Relaxed point defects in AlSi29NC29 (P31m)

Each is one defect in a periodic cell, named by the atoms that it adds and removes. Nearby atoms may have rearranged, and its site needn't be the most stable one. Unless it was free, the lattice is the bulk crystal's, which may come from another functional.

One interstitial Si atom (Al3C87N3Si88, charge +4), loosely relaxed in r2SCAN:
181
Lattice="7.9958 4.6164 0 0 9.2327 0 0 0 25.2347" pbc="T T T"
Si 2.604 1.658 0.063
Si 2.611 7.581 0.059
Al 5.531 9.228 0.159
C 2.658 1.541 1.918
C 0.007 3.074 1.891
C 0.001 6.146 1.891
C 5.324 6.16 1.867
C 2.667 7.681 1.915
C 5.331 12.292 1.867
N 2.665 4.614 1.983
N 0.02 9.23 1.956
N 5.342 9.229 2.033
Si 1.772 3.093 2.587
Si 4.443 4.611 2.554
Si 1.768 6.142 2.586
Si 7.11 6.161 2.557
Si 4.448 7.681 2.591
Si 1.773 9.228 2.583
Si 7.144 9.228 2.604
Si 4.442 10.785 2.59
Si 7.116 12.305 2.555
C 1.782 3.09 4.433
C 4.442 4.622 4.413
C 1.784 6.154 4.432
C 7.114 6.154 4.415
C 4.449 7.702 4.431
C 1.775 9.238 4.427
C 7.11 9.238 4.442
C 4.448 10.773 4.431
C 7.113 12.322 4.414
Si 2.666 1.542 5.09
Si 0.003 3.076 5.092
Si 5.335 3.083 5.083
Si 2.67 4.618 5.098
Si 7.995 4.617 5.092
Si 0.003 6.16 5.091
Si 5.335 6.152 5.083
Si 2.667 7.694 5.09
Si 5.334 9.234 5.1
C 5.33 6.149 6.948
C 5.33 12.307 6.948
C 2.666 4.612 6.958
C 2.664 7.69 6.952
C 7.994 7.687 6.954
C 5.329 9.228 6.958
C 2.664 10.767 6.952
C 7.994 10.769 6.954
C 7.993 13.844 6.954
Si 1.777 3.076 7.602
Si 4.444 4.616 7.602
Si 1.777 6.155 7.603
Si 7.107 6.154 7.602
Si 4.442 7.691 7.601
Si 1.776 9.232 7.601
Si 7.108 9.232 7.602
Si 4.442 10.773 7.601
Si 7.106 12.31 7.602
C 1.777 3.082 9.476
C 4.443 4.621 9.475
C 1.777 6.16 9.476
C 7.107 6.16 9.476
C 4.443 7.698 9.474
C 1.777 9.238 9.475
C 7.108 9.238 9.475
C 4.442 10.777 9.474
C 7.107 12.315 9.476
Si 2.664 1.54 10.109
Si 5.329 3.079 10.11
Si 2.664 4.617 10.11
Si 7.994 4.617 10.11
Si 5.329 6.156 10.11
Si 2.664 7.695 10.109
Si 7.994 7.695 10.109
Si 5.329 9.234 10.109
Si 7.995 10.773 10.11
C 2.661 4.611 11.995
C 5.326 6.15 11.995
C 2.661 7.689 11.995
C 7.991 7.689 11.995
C 5.326 9.228 11.995
C 2.66 10.767 11.995
C 7.991 10.767 11.995
C 5.326 12.306 11.995
C 7.991 13.844 11.996
Si 1.773 3.076 12.614
Si 4.438 4.615 12.615
Si 1.773 6.154 12.615
Si 7.104 6.155 12.615
Si 4.438 7.693 12.614
Si 1.773 9.232 12.614
Si 7.104 9.232 12.614
Si 4.438 10.771 12.614
Si 7.104 12.309 12.615
C 1.773 3.082 14.513
C 4.439 4.621 14.513
C 1.773 6.159 14.513
C 7.105 6.16 14.513
C 4.439 7.698 14.513
C 1.774 9.237 14.513
C 7.104 9.237 14.513
C 4.439 10.776 14.513
C 7.105 12.314 14.514
Si 2.66 1.54 15.116
Si 5.326 3.078 15.116
Si 2.66 4.617 15.117
Si 7.992 4.617 15.115
Si 5.327 6.156 15.116
Si 2.661 7.694 15.116
Si 7.991 7.696 15.118
Si 5.326 9.233 15.115
Si 7.991 10.771 15.118
C 2.657 1.536 17.031
C 5.325 3.074 17.028
C 2.656 4.612 17.027
C 7.988 4.611 17.025
C 5.325 6.149 17.028
C 2.657 7.687 17.031
C 7.988 7.692 17.031
C 5.323 9.228 17.03
C 7.989 10.764 17.031
Si 1.769 3.08 17.622
Si 4.432 4.615 17.614
Si 1.77 6.15 17.622
Si 7.105 6.155 17.616
Si 4.437 7.69 17.61
Si 1.767 9.231 17.61
Si 7.099 9.232 17.624
Si 4.437 10.772 17.61
Si 7.105 12.308 17.617
C 1.767 3.089 19.549
C 4.431 4.621 19.531
C 1.769 6.152 19.549
C 7.109 6.161 19.534
C 4.438 7.69 19.544
C 1.765 9.237 19.539
C 4.438 10.782 19.545
C 7.108 12.312 19.535
C 7.097 9.236 19.56
Si 2.652 1.543 20.087
Si 5.337 3.097 20.098
Si 7.976 4.616 20.118
Si 5.338 6.136 20.098
Si 2.652 7.69 20.089
Si 7.987 7.694 20.146
Si 5.314 9.232 20.095
Si 7.988 10.772 20.147
Si 2.661 4.616 20.153
C 2.651 1.538 22.041
C 5.354 3.115 22.023
C 5.359 6.103 22.024
C 2.653 7.682 22.036
C 2.666 4.611 22.084
C 7.957 4.612 22.061
C 7.984 7.69 22.059
C 5.294 9.226 22.106
C 7.984 10.763 22.059
Si 4.459 7.58 22.488
Si 1.707 9.23 22.53
Si 4.458 10.88 22.482
Si 1.754 3.091 22.701
Si 4.443 4.613 22.69
Si 1.755 6.142 22.699
Si 7.112 6.172 22.694
Si 7.134 9.231 22.717
Si 7.11 12.289 22.694
Si 3.682 9.242 23.915
C 1.737 3.038 24.584
C 4.525 4.616 24.572
C 1.736 6.209 24.584
C 7.085 6.235 24.578
C 4.387 7.701 24.578
C 1.961 9.232 24.551
C 7.228 9.233 24.589
C 4.384 10.778 24.584
C 7.089 12.241 24.577
Si 0.012 3.081 25.202
Al 2.673 4.62 25.207
Al 7.994 4.616 25.181
Si 5.366 6.132 25.185
Si 0.014 6.152 25.201
Si 5.365 12.326 25.184

One interstitial Si atom (Al3C87N3Si88, charge +3, atomic moments summing to 0.5 μB), loosely relaxed in r2SCAN:
181
Lattice="7.9958 4.6164 0 0 9.2327 0 0 0 25.2347" pbc="T T T"
Si 2.586 1.664 0.072
Si 2.592 7.573 0.069
Al 5.532 9.227 0.151
C 2.653 1.543 1.93
C 0.002 3.074 1.893
C 5.322 6.155 1.881
C 2.661 7.679 1.928
C 7.993 10.762 1.893
C 5.33 12.296 1.88
N 2.662 4.614 1.99
N 0.007 9.23 1.973
N 5.34 9.229 2.037
Si 1.768 3.096 2.583
Si 4.442 4.611 2.554
Si 1.763 6.14 2.583
Si 7.105 6.159 2.555
Si 4.446 7.679 2.586
Si 1.765 9.229 2.579
Si 7.14 9.228 2.598
Si 4.44 10.786 2.586
Si 7.111 12.307 2.555
C 1.78 3.091 4.435
C 4.438 4.622 4.418
C 1.781 6.152 4.435
C 7.113 6.155 4.419
C 4.447 7.702 4.433
C 1.772 9.238 4.43
C 7.108 9.238 4.442
C 4.446 10.773 4.433
C 7.112 12.32 4.418
Si 2.664 1.542 5.086
Si 0.001 3.076 5.089
Si 5.333 3.082 5.08
Si 2.668 4.618 5.096
Si 7.992 4.617 5.089
Si 0.001 6.16 5.089
Si 5.333 6.152 5.081
Si 2.664 7.694 5.086
Si 5.332 9.234 5.097
C 5.33 6.149 6.948
C 5.329 12.307 6.948
C 2.665 4.612 6.958
C 2.663 7.69 6.951
C 7.993 7.688 6.953
C 5.328 9.228 6.957
C 2.663 10.767 6.951
C 7.994 10.769 6.953
C 7.993 13.844 6.954
Si 1.776 3.076 7.599
Si 4.443 4.616 7.599
Si 1.776 6.155 7.599
Si 7.106 6.154 7.599
Si 4.441 7.691 7.598
Si 1.776 9.232 7.598
Si 7.107 9.232 7.599
Si 4.441 10.772 7.598
Si 7.106 12.31 7.6
C 1.778 3.082 9.472
C 4.443 4.621 9.472
C 1.777 6.16 9.472
C 7.108 6.16 9.472
C 4.443 7.698 9.471
C 1.777 9.238 9.471
C 7.108 9.238 9.472
C 4.443 10.777 9.471
C 7.108 12.315 9.473
Si 2.664 1.54 10.106
Si -0.001 3.078 10.107
Si 5.33 3.078 10.107
Si 2.665 4.617 10.107
Si 7.995 4.617 10.107
Si -0.001 6.156 10.107
Si 5.33 6.156 10.107
Si 2.664 7.695 10.107
Si 5.33 9.234 10.106
C 2.662 4.611 11.99
C 5.327 6.15 11.989
C 2.662 7.689 11.989
C 7.992 7.689 11.989
C 5.327 9.228 11.989
C 2.662 10.766 11.989
C 7.992 10.767 11.99
C 5.327 12.306 11.989
C 7.992 13.844 11.99
Si 1.775 3.076 12.613
Si 4.44 4.615 12.614
Si 1.775 6.155 12.613
Si 7.105 6.154 12.614
Si 4.44 7.693 12.614
Si 1.775 9.232 12.613
Si 7.105 9.231 12.613
Si 4.44 10.771 12.613
Si 7.105 12.309 12.614
C 1.776 3.082 14.505
C 4.442 4.621 14.506
C 1.776 6.159 14.505
C 7.107 6.159 14.506
C 4.442 7.698 14.506
C 1.776 9.237 14.506
C 7.107 9.237 14.505
C 4.442 10.776 14.506
C 7.107 12.315 14.505
Si 2.664 1.54 15.119
Si 5.329 3.078 15.12
Si 2.664 4.617 15.118
Si 7.994 4.617 15.119
Si 5.329 6.155 15.12
Si 2.664 7.694 15.119
Si 7.994 7.695 15.119
Si 5.329 9.233 15.119
Si 7.994 10.772 15.119
C 2.662 4.611 17.017
C 5.328 6.149 17.022
C 2.661 7.688 17.023
C 7.992 7.689 17.019
C 5.328 9.228 17.022
C 2.661 10.767 17.023
C 7.992 10.767 17.019
C 5.328 12.306 17.022
C 7.991 13.844 17.02
Si 1.773 3.081 17.623
Si 4.436 4.615 17.624
Si 1.773 6.149 17.624
Si 7.108 6.154 17.625
Si 4.441 7.692 17.62
Si 1.771 9.231 17.621
Si 7.108 9.231 17.624
Si 4.441 10.771 17.621
Si 7.108 12.308 17.625
C 1.773 3.091 19.532
C 4.437 4.621 19.533
C 1.774 6.151 19.533
C 7.11 6.159 19.536
C 4.444 7.695 19.538
C 1.77 9.237 19.537
C 7.114 9.237 19.533
C 4.444 10.778 19.539
C 7.11 12.313 19.535
Si 2.655 1.549 20.102
Si -0.001 3.078 20.143
Si 5.337 3.091 20.119
Si 7.984 4.615 20.136
Si 5.336 6.143 20.119
Si 0.001 6.154 20.144
Si 2.656 7.686 20.104
Si 5.341 9.233 20.109
Si 2.663 4.617 20.153
C 2.646 1.559 22.02
C 5.345 3.1 22.036
C 5.344 6.122 22.036
C 2.647 7.666 22.022
C 5.359 9.228 22.048
C 2.666 4.612 22.082
C 7.969 4.61 22.071
C 7.992 7.686 22.055
C 7.994 10.767 22.054
Si 4.457 7.636 22.519
Si 4.455 10.827 22.513
Si 1.741 9.232 22.55
Si 1.762 3.083 22.683
Si 4.447 4.614 22.685
Si 1.763 6.149 22.683
Si 7.106 6.171 22.689
Si 7.137 9.231 22.687
Si 7.107 12.291 22.688
Si 3.634 9.237 24.003
C 1.73 3.04 24.581
C 4.519 4.616 24.58
C 1.728 6.205 24.582
C 7.073 6.237 24.583
C 4.386 7.688 24.609
C 1.907 9.233 24.605
C 7.226 9.234 24.577
C 4.381 10.785 24.609
C 7.076 12.237 24.582
Si 0.005 3.082 25.189
Si 5.354 3.092 25.187
Al 2.668 4.619 25.193
Al 7.973 4.615 25.184
Si 5.354 6.134 25.188
Si 0.006 6.151 25.189

N in place of one Al atom (Al2C87N4Si87, charge +2), loosely relaxed in r2SCAN:
180
Lattice="7.9958 4.6164 0 0 9.2327 0 0 0 25.2347" pbc="T T T"
C 5.339 6.144 1.888
C 2.654 7.697 1.887
C 7.993 7.669 1.887
C 2.646 10.755 1.886
C 7.986 10.783 1.886
C 5.348 12.308 1.885
N 2.663 4.613 1.984
N 5.329 9.231 1.977
N 7.994 13.847 2.167
Si 1.775 3.074 2.547
Si 4.448 4.612 2.548
Si 1.77 6.16 2.548
Si 4.443 7.695 2.538
Si 7.107 9.229 2.535
Si 4.438 10.771 2.535
Si 7.122 6.121 2.571
Si 1.738 9.228 2.57
Si 7.128 12.345 2.57
C 1.78 3.086 4.417
C 4.439 4.622 4.418
C 1.78 6.157 4.419
C 7.106 6.165 4.444
C 4.444 7.702 4.411
C 1.784 9.239 4.443
C 7.106 9.239 4.411
C 4.444 10.775 4.411
C 7.106 12.311 4.442
Si 0 0.002 5.083
Si 2.665 4.618 5.072
Si 5.332 6.16 5.07
Si 2.667 7.699 5.069
Si 7.992 7.696 5.069
Si 5.33 9.234 5.065
Si 2.667 10.771 5.07
Si 7.992 10.773 5.07
Si 5.332 12.309 5.07
C 2.663 4.612 6.949
C -0.001 6.149 6.949
C 5.326 6.152 6.949
C 2.665 7.688 6.949
C 7.995 7.693 6.949
C 5.328 9.229 6.945
C 2.665 10.77 6.949
C 5.326 12.306 6.95
C 7.994 13.845 6.961
Si 1.776 3.078 7.588
Si 4.441 4.617 7.588
Si 1.776 6.155 7.588
Si 7.106 6.157 7.588
Si 4.441 7.693 7.589
Si 1.778 9.233 7.588
Si 7.108 9.233 7.589
Si 4.441 10.773 7.589
Si 7.106 12.309 7.589
C 1.778 3.083 9.473
C 4.443 4.622 9.473
C 1.778 6.16 9.473
C 7.108 6.161 9.474
C 4.444 7.7 9.473
C 1.778 9.238 9.474
C 7.108 9.238 9.474
C 4.444 10.776 9.474
C 7.108 12.315 9.475
Si 0 0.002 10.105
Si 2.665 1.541 10.104
Si 0 3.079 10.104
Si 5.33 3.079 10.104
Si 2.665 4.618 10.104
Si 0 6.156 10.104
Si 5.33 6.157 10.104
Si 2.665 7.695 10.104
Si 5.33 9.234 10.105
C 2.663 4.613 11.995
C 5.328 6.152 11.995
C 2.664 7.691 11.996
C 7.994 7.691 11.996
C 5.329 9.23 11.996
C 2.663 10.768 11.996
C 7.994 10.768 11.996
C 5.328 12.307 11.996
C 7.994 13.846 11.997
Si 1.776 3.078 12.618
Si 4.441 4.617 12.618
Si 1.776 6.155 12.618
Si 7.106 6.156 12.619
Si 4.442 7.695 12.619
Si 1.777 9.233 12.62
Si 7.107 9.233 12.62
Si 4.442 10.772 12.619
Si 7.106 12.311 12.62
C 1.778 3.083 14.516
C 4.442 4.622 14.516
C 1.778 6.16 14.516
C 7.108 6.161 14.517
C 4.443 7.7 14.517
C 1.778 9.238 14.517
C 7.108 9.238 14.518
C 4.443 10.777 14.517
C 7.108 12.315 14.518
Si 0 0.002 15.132
Si 2.665 1.541 15.132
Si 0 3.08 15.132
Si 5.329 3.08 15.132
Si 2.665 4.617 15.134
Si 0.001 6.156 15.132
Si 5.329 6.157 15.133
Si 2.665 7.694 15.133
Si 5.33 9.235 15.135
C 5.326 3.075 17.037
C 2.663 4.613 17.041
C -0.001 6.15 17.036
C 5.326 6.152 17.035
C 2.664 7.689 17.035
C 7.994 7.693 17.036
C 5.329 9.23 17.041
C 2.664 10.77 17.037
C 7.994 13.846 17.035
Si 1.775 3.077 17.65
Si 4.441 4.617 17.65
Si 1.776 6.155 17.65
Si 7.104 6.159 17.638
Si 1.78 9.232 17.638
Si 7.105 12.307 17.637
Si 4.442 7.695 17.65
Si 7.107 9.234 17.65
Si 4.441 10.773 17.65
C 7.105 6.164 19.543
C 1.782 9.237 19.543
C 7.106 12.311 19.542
C 1.777 3.082 19.563
C 4.442 4.622 19.562
C 1.778 6.159 19.562
C 4.444 7.701 19.56
C 7.106 9.238 19.563
C 4.444 10.776 19.564
Si 7.995 4.617 20.109
Si 2.665 1.538 20.161
Si 5.331 3.08 20.161
Si 2.665 4.617 20.181
Si -0.001 6.158 20.161
Si 5.33 6.158 20.161
Si 2.666 7.695 20.16
Si 7.993 7.695 20.161
Si 5.33 9.234 20.185
C 7.993 13.844 22.005
C 2.662 4.611 22.087
C 5.328 6.151 22.079
C 2.663 7.69 22.079
C 7.991 7.687 22.081
C 5.328 9.229 22.095
C 2.662 10.763 22.081
C 7.992 10.769 22.081
C 5.331 12.306 22.082
Si 7.116 6.135 22.607
Si 1.754 9.23 22.606
Si 7.117 12.327 22.605
Si 1.775 3.076 22.707
Si 4.441 4.616 22.708
Si 1.777 6.154 22.708
Si 4.439 7.691 22.71
Si 7.109 9.232 22.712
Si 4.439 10.773 22.713
C 1.75 3.035 24.58
C 4.499 4.62 24.583
C 7.249 5.916 24.604
C 1.749 6.208 24.583
C 4.407 7.636 24.594
C 1.495 9.238 24.605
C 7.189 9.236 24.596
C 4.399 10.847 24.597
C 7.249 12.558 24.606
N -0.001 -0.001 24.781
Si 2.6 1.567 25.202
Si 0.054 3.037 25.202
Si 5.334 3.143 25.201
Al 2.664 4.616 25.204
Si 5.331 6.094 25.203
Si 0.053 6.191 25.202
Si 2.612 7.664 25.202
Al 5.332 9.238 25.198

N in place of one Al atom (Al2C87N4Si87, charge +1, atomic moments summing to 0.7 μB), loosely relaxed in r2SCAN:
180
Lattice="7.9958 4.6164 0 0 9.2327 0 0 0 25.2347" pbc="T T T"
C 5.338 6.146 1.894
C 2.655 7.696 1.894
C 7.994 7.673 1.892
C 2.647 10.758 1.891
C 7.987 10.781 1.892
C 5.345 12.309 1.891
N 2.664 4.615 1.99
N 5.329 9.232 1.985
N 7.994 13.847 2.173
Si 1.776 3.075 2.545
Si 4.448 4.613 2.545
Si 1.77 6.161 2.545
Si 4.442 7.694 2.536
Si 7.11 9.229 2.534
Si 4.436 10.774 2.534
Si 7.122 6.122 2.563
Si 1.738 9.229 2.563
Si 7.128 12.346 2.562
C 1.78 3.087 4.422
C 4.439 4.623 4.422
C 1.78 6.158 4.423
C 7.105 6.168 4.444
C 4.445 7.704 4.416
C 1.786 9.239 4.444
C 7.104 9.239 4.415
C 4.446 10.774 4.415
C 7.105 12.31 4.442
Si 0 0.002 5.072
Si 2.665 4.619 5.07
Si 5.332 6.161 5.067
Si 2.667 7.7 5.067
Si 7.992 7.697 5.067
Si 5.33 9.235 5.066
Si 2.668 10.771 5.067
Si 7.992 10.774 5.066
Si 5.332 12.309 5.066
C 2.665 1.538 6.951
C 0 3.077 6.951
C 5.325 3.074 6.951
C 2.663 4.613 6.951
C 0 6.149 6.951
C 5.326 6.152 6.951
C 2.665 7.688 6.951
C 5.328 9.229 6.951
C 7.994 13.845 6.957
Si 1.776 3.078 7.588
Si 4.441 4.617 7.587
Si 1.776 6.155 7.587
Si 7.107 6.156 7.584
Si 4.44 7.693 7.587
Si 1.777 9.233 7.584
Si 7.108 9.233 7.587
Si 4.441 10.773 7.587
Si 7.106 12.31 7.584
C 1.778 3.083 9.474
C 4.443 4.622 9.473
C 1.778 6.161 9.473
C 7.108 6.161 9.472
C 4.444 7.7 9.474
C 1.778 9.238 9.472
C 7.107 9.238 9.473
C 4.444 10.776 9.473
C 7.108 12.315 9.472
Si 0 0.002 10.102
Si 2.665 1.54 10.104
Si 5.331 3.079 10.104
Si 2.665 4.618 10.104
Si 5.331 6.157 10.104
Si 2.665 7.696 10.104
Si 7.995 7.695 10.104
Si 5.33 9.234 10.106
Si 7.995 10.773 10.104
C 2.663 4.612 11.993
C 5.328 6.151 11.993
C 2.663 7.69 11.993
C 7.994 7.69 11.993
C 5.328 9.229 11.995
C 2.663 10.768 11.993
C 7.994 10.767 11.993
C 5.328 12.306 11.993
C 7.993 13.845 11.992
Si 1.776 3.078 12.62
Si 4.441 4.616 12.62
Si 1.776 6.155 12.62
Si 7.106 6.155 12.619
Si 4.441 7.693 12.621
Si 1.776 9.232 12.619
Si 7.107 9.232 12.621
Si 4.441 10.771 12.62
Si 7.106 12.31 12.619
C 1.778 3.083 14.513
C 4.443 4.622 14.513
C 1.778 6.16 14.513
C 7.108 6.161 14.512
C 4.443 7.7 14.513
C 1.778 9.238 14.512
C 7.108 9.238 14.513
C 4.443 10.776 14.513
C 7.108 12.315 14.512
Si 0 0.001 15.133
Si 2.665 1.541 15.136
Si 0 3.08 15.136
Si 5.329 3.079 15.136
Si 2.665 4.618 15.138
Si 0 6.156 15.136
Si 5.329 6.156 15.136
Si 2.665 7.695 15.136
Si 5.33 9.234 15.138
C 2.663 4.612 17.035
C 5.326 6.151 17.031
C 2.664 7.688 17.031
C 7.994 7.692 17.031
C 5.328 9.229 17.035
C 2.664 10.769 17.031
C 7.995 10.765 17.031
C 5.326 12.306 17.031
C 7.993 13.845 17.028
Si 7.105 6.157 17.645
Si 1.779 9.232 17.645
Si 7.105 12.307 17.644
Si 1.776 3.077 17.656
Si 4.44 4.616 17.656
Si 1.776 6.154 17.656
Si 4.441 7.694 17.656
Si 7.106 9.232 17.656
Si 4.441 10.771 17.656
C 7.105 6.164 19.539
C 1.783 9.238 19.539
C 7.105 12.311 19.538
C 1.778 3.083 19.558
C 4.442 4.622 19.558
C 1.778 6.159 19.558
C 4.444 7.701 19.556
C 7.106 9.238 19.557
C 4.444 10.775 19.557
Si 7.995 4.617 20.125
Si 2.666 1.539 20.169
Si 5.331 3.078 20.169
Si 2.664 4.617 20.186
Si 5.33 6.158 20.169
Si 2.665 7.696 20.169
Si 7.993 7.696 20.169
Si 5.33 9.234 20.188
Si 7.994 10.773 20.169
C 7.993 13.845 22.004
C 2.663 4.611 22.092
C 5.33 6.152 22.073
C 2.663 7.691 22.073
C 7.991 7.688 22.074
C 5.328 9.229 22.095
C 2.663 10.764 22.075
C 7.992 10.769 22.075
C 5.331 12.305 22.075
Si 7.118 6.134 22.633
Si 1.751 9.232 22.633
Si 7.118 12.33 22.634
Si 1.772 3.071 22.709
Si 4.447 4.616 22.71
Si 1.773 6.159 22.71
Si 4.438 7.688 22.709
Si 7.114 9.232 22.711
Si 4.437 10.778 22.712
C 1.748 3.03 24.587
C 4.504 4.62 24.588
C 7.235 5.94 24.584
C 1.746 6.212 24.589
C 4.406 7.634 24.597
C 1.524 9.238 24.584
C 7.189 9.236 24.599
C 4.401 10.847 24.599
C 7.234 12.533 24.585
N -0.001 0 24.785
Si 2.599 1.554 25.2
Si 0.045 3.029 25.2
Si 5.348 3.139 25.2
Al 2.665 4.617 25.195
Si 5.345 6.097 25.2
Si 0.043 6.201 25.2
Si 2.607 7.678 25.2
Al 5.331 9.237 25.19

N in place of one Si atom (Al3C87N4Si86, charge +1), loosely relaxed in r2SCAN:
180
Lattice="7.9958 4.6164 0 0 9.2327 0 0 0 25.2347" pbc="T T T"
C 0.001 3.073 1.649
C 0.008 6.154 1.887
C 5.317 6.163 1.886
C 2.667 7.689 1.888
C 2.655 10.757 1.886
C 5.332 12.305 1.886
N 2.68 4.623 1.971
N 0 9.217 1.97
N 5.316 9.243 1.971
Si 1.793 3.086 2.453
Si 4.452 4.616 2.521
Si 7.1 6.143 2.453
Si 1.781 6.16 2.527
Si 4.438 7.704 2.527
Si 1.777 9.222 2.527
Si 7.098 9.24 2.454
Si 4.433 10.779 2.521
Si 7.108 12.308 2.52
C 1.764 3.095 4.352
C 4.439 4.626 4.397
C 1.786 6.158 4.4
C 7.125 6.17 4.353
C 4.444 7.71 4.399
C 1.772 9.237 4.399
C 7.109 9.224 4.353
C 4.446 10.775 4.397
C 7.113 12.321 4.396
Si 0.002 0.006 5.036
Si 2.66 1.544 5.023
Si 0.001 3.082 5.02
Si 5.332 3.081 5.037
Si 2.663 4.62 5.037
Si 0.003 6.152 5.023
Si 5.336 6.164 5.022
Si 2.667 7.697 5.042
Si 5.333 9.235 5.037
C 2.662 1.541 6.912
C 2.664 4.61 6.921
C 7.992 4.617 6.919
C 5.335 6.153 6.912
C 2.664 7.692 6.924
C 7.995 7.692 6.91
C 5.334 9.232 6.92
C 7.993 10.766 6.913
C 5.33 12.309 6.92
Si 1.776 3.078 7.562
Si 4.445 4.618 7.559
Si 1.776 6.155 7.56
Si 7.108 6.158 7.561
Si 4.445 7.695 7.559
Si 1.776 9.237 7.559
Si 7.109 9.234 7.561
Si 4.442 10.775 7.559
Si 7.107 12.311 7.559
C 1.778 3.085 9.45
C 4.445 4.625 9.448
C 1.779 6.162 9.449
C 7.11 6.163 9.449
C 4.446 7.701 9.448
C 1.779 9.241 9.448
C 7.111 9.239 9.449
C 4.444 10.778 9.448
C 7.111 12.317 9.448
Si 0.002 0.004 10.089
Si 2.666 1.542 10.089
Si 0.001 3.081 10.091
Si 5.332 3.081 10.087
Si 2.667 4.62 10.089
Si 0.001 6.158 10.089
Si 5.332 6.159 10.089
Si 2.667 7.698 10.087
Si 5.332 9.236 10.089
C 0 3.076 11.982
C 2.665 4.615 11.981
C 0 6.153 11.981
C 5.33 6.153 11.981
C 2.665 7.692 11.979
C -0.001 9.231 11.981
C 5.33 9.231 11.981
C 2.665 10.77 11.981
C 5.33 12.309 11.98
Si 1.778 3.079 12.618
Si 4.443 4.618 12.618
Si 1.778 6.158 12.617
Si 7.108 6.157 12.618
Si 4.443 7.696 12.616
Si 1.778 9.234 12.617
Si 7.108 9.235 12.617
Si 4.443 10.774 12.617
Si 7.108 12.312 12.617
C 1.78 3.085 14.513
C 4.445 4.624 14.513
C 1.78 6.163 14.513
C 7.11 6.162 14.513
C 4.444 7.701 14.512
C 1.78 9.24 14.512
C 7.11 9.24 14.513
C 4.445 10.779 14.513
C 7.11 12.318 14.513
Si 0.002 0.003 15.145
Si 2.667 1.542 15.146
Si 0.001 3.081 15.145
Si 5.332 3.081 15.148
Si 2.667 4.62 15.145
Si 0.002 6.159 15.146
Si 5.332 6.159 15.146
Si 2.667 7.698 15.148
Si 5.331 9.236 15.145
C -0.001 3.076 17.044
C 2.666 4.615 17.043
C 0.001 6.153 17.045
C 5.33 6.153 17.045
C 2.664 7.691 17.049
C 5.329 9.231 17.043
C 2.665 10.768 17.045
C 5.33 12.308 17.049
C 7.995 13.845 17.043
Si 1.78 3.081 17.67
Si 4.441 4.62 17.677
Si 1.779 6.154 17.677
Si 7.109 6.154 17.67
Si 4.445 7.698 17.676
Si 1.774 9.235 17.676
Si 7.106 9.236 17.67
Si 4.442 10.771 17.677
Si 7.111 12.312 17.677
C 1.781 3.087 19.57
C 4.444 4.627 19.581
C 1.782 6.156 19.581
C 7.112 6.159 19.57
C 4.448 7.705 19.58
C 1.773 9.241 19.58
C 7.106 9.24 19.57
C 4.443 10.776 19.58
C 7.113 12.316 19.581
Si 2.66 1.545 20.201
Si 0.001 3.081 20.175
Si 5.332 3.081 20.197
Si 2.668 4.613 20.216
Si 7.991 4.621 20.216
Si 0.002 6.151 20.201
Si 5.338 6.163 20.202
Si 2.667 7.697 20.197
Si 5.336 9.239 20.216
C 2.649 1.542 22.103
C -0.001 3.074 22.064
C 2.668 4.602 22.145
C 7.985 4.615 22.144
C 0.002 6.135 22.104
C 5.344 6.163 22.105
C 2.664 7.691 22.085
C 5.337 9.238 22.143
C 5.33 12.307 22.085
Si 1.73 3.068 22.739
Si 4.475 4.622 22.728
Si 1.779 6.167 22.732
Si 7.123 6.201 22.74
Si 4.432 7.691 22.731
Si 1.787 9.226 22.731
Si 7.14 9.197 22.738
Si 4.422 10.797 22.727
Si 7.097 12.281 22.728
C 4.585 4.651 24.611
C 1.758 6.226 24.606
C 4.397 7.654 24.605
C 1.848 9.219 24.606
C 4.345 10.884 24.612
C 7.07 12.183 24.611
C 1.53 3.029 24.689
C 7.183 6.405 24.692
C 7.288 9.046 24.691
Si 2.593 1.527 25.201
Si 5.332 3.081 25.188
Al 2.669 4.624 25.171
Si 0.051 6.097 25.202
Si 5.358 6.23 25.201
Si 2.666 7.695 25.187
N 7.993 7.697 25.201
Al 0.006 9.228 25.17
Al 5.325 9.236 25.172
